Relaxed surfaces of N8V2Sc5LiBe (P3m1)

Miller indices refer to the conventional cell with roughly a = 3.1 Å, c = 20.4 Å. A slab's termination, or an adsorbate's site, needn't be the most stable one. Unless it was free, the lattice is the bulk crystal's, which may come from another functional.

A (0001) slab (2 Be, 2 Li, 16 N, 10 Sc and 4 V atoms), relaxed in r2SCAN with the first 16 atoms held:
34
Lattice="3.0906 0 0 0 5.4133 0 0 0 33.9147" pbc="T T F"
Sc 0 0.182 11.814
Sc 1.545 2.889 11.814
N 0 1.996 13.115
N 1.545 4.702 13.115
Sc 1.545 1.092 14.43
Sc 0 3.799 14.43
N 0 0.19 15.736
N 1.545 2.897 15.736
Sc 0 1.995 17.05
Sc 1.545 4.702 17.05
N 1.545 1.092 18.358
N 0 3.799 18.358
Sc 0 0.191 19.67
Sc 1.545 2.898 19.67
N 0 1.994 20.98
N 1.545 4.7 20.98
Be 1.545 1.052 7.638
Be 0 3.759 7.638
N 0 0.133 7.903
N 1.545 2.839 7.903
V 0 1.984 9.404
V 1.545 4.691 9.404
N 1.545 1.102 10.494
N 0 3.809 10.494
Sc 1.545 1.099 22.284
Sc 0 3.805 22.284
N 0 0.185 23.589
N 1.545 2.892 23.589
V 0 1.961 24.766
V 1.545 4.668 24.766
N 1.545 1.184 25.842
N 0 3.89 25.842
Li 0 0.26 26.699
Li 1.545 2.967 26.699

A (0001) slab (8 Be, 8 Li, 64 N, 40 Sc and 16 V atoms, net moment 1.4 μB), relaxed in r2SCAN with the first 64 atoms held:
136
Lattice="3.0906 0 0 0 21.6531 0 0 0 33.9147" pbc="T T F"
Sc 0 0.182 11.814
Sc 1.545 2.889 11.814
Sc 0 5.595 11.814
Sc 1.545 8.302 11.814
Sc 0 11.009 11.814
Sc 1.545 13.715 11.814
Sc 0 16.422 11.814
Sc 1.545 19.128 11.814
N 0 1.996 13.115
N 1.545 4.702 13.115
N 0 7.409 13.115
N 1.545 10.116 13.115
N 0 12.822 13.115
N 1.545 15.529 13.115
N 0 18.236 13.115
N 1.545 20.942 13.115
Sc 1.545 1.092 14.43
Sc 0 3.799 14.43
Sc 1.545 6.505 14.43
Sc 0 9.212 14.43
Sc 1.545 11.919 14.43
Sc 0 14.625 14.43
Sc 1.545 17.332 14.43
Sc 0 20.039 14.43
N 0 0.19 15.736
N 1.545 2.897 15.736
N 0 5.604 15.736
N 1.545 8.31 15.736
N 0 11.017 15.736
N 1.545 13.724 15.736
N 0 16.43 15.736
N 1.545 19.137 15.736
Sc 0 1.995 17.05
Sc 1.545 4.702 17.05
Sc 0 7.408 17.05
Sc 1.545 10.115 17.05
Sc 0 12.822 17.05
Sc 1.545 15.528 17.05
Sc 0 18.235 17.05
Sc 1.545 20.942 17.05
N 1.545 1.092 18.358
N 0 3.799 18.358
N 1.545 6.505 18.358
N 0 9.212 18.358
N 1.545 11.919 18.358
N 0 14.625 18.358
N 1.545 17.332 18.358
N 0 20.039 18.358
Sc 0 0.191 19.67
Sc 1.545 2.898 19.67
Sc 0 5.604 19.67
Sc 1.545 8.311 19.67
Sc 0 11.018 19.67
Sc 1.545 13.724 19.67
Sc 0 16.431 19.67
Sc 1.545 19.138 19.67
N 0 1.994 20.98
N 1.545 4.7 20.98
N 0 7.407 20.98
N 1.545 10.114 20.98
N 0 12.82 20.98
N 1.545 15.527 20.98
N 0 18.233 20.98
N 1.545 20.94 20.98
Be 1.545 1.053 7.638
Be 0 3.758 7.639
Be 1.545 6.467 7.638
Be 0 9.172 7.639
Be 1.545 11.88 7.638
Be 0 14.585 7.639
Be 1.545 17.293 7.638
Be 0 19.998 7.639
N 0 0.134 7.904
N 1.545 2.84 7.903
N 0 5.547 7.904
N 1.545 8.254 7.903
N 0 10.96 7.904
N 1.545 13.667 7.903
N 0 16.374 7.904
N 1.545 19.08 7.903
V 0 1.984 9.405
V 1.545 4.691 9.404
V 0 7.397 9.404
V 1.545 10.104 9.404
V 0 12.81 9.405
V 1.545 15.518 9.404
V 0 18.223 9.404
V 1.545 20.931 9.404
N 1.545 1.102 10.494
N 0 3.809 10.494
N 1.545 6.515 10.495
N 0 9.222 10.494
N 1.545 11.929 10.494
N 0 14.635 10.494
N 1.545 17.342 10.495
N 0 20.048 10.494
Sc 1.539 1.097 22.274
Sc 0.03 3.802 22.29
Sc 1.535 6.521 22.276
Sc 3.083 9.225 22.276
Sc 1.539 11.923 22.274
Sc 0.03 14.629 22.29
Sc 1.535 17.348 22.276
Sc 3.083 20.051 22.276
N 3.055 0.191 23.604
N 1.576 2.892 23.596
N 0.008 5.59 23.584
N 1.544 8.315 23.579
N 3.055 11.017 23.604
N 1.576 13.718 23.596
N 0.008 16.417 23.584
N 1.544 19.142 23.579
V 0.039 7.41 24.746
V 0.039 18.237 24.746
V 2.855 1.881 24.78
V 1.803 4.74 24.815
V 1.478 10.021 24.755
V 2.855 12.708 24.78
V 1.803 15.567 24.815
V 1.478 20.847 24.755
N 1.615 6.523 25.834
N 1.615 17.349 25.834
N 1.557 1.165 25.858
N 2.971 3.88 25.877
N 0.066 9.263 25.865
N 1.557 11.991 25.858
N 2.971 14.707 25.877
N 0.066 20.09 25.865
Li 1.399 2.943 26.738
Li 1.62 8.318 26.712
Li 1.399 13.77 26.738
Li 1.62 19.144 26.712
Li 0.026 0.18 26.757
Li 0.076 5.709 26.754
Li 0.026 11.006 26.757
Li 0.076 16.535 26.754
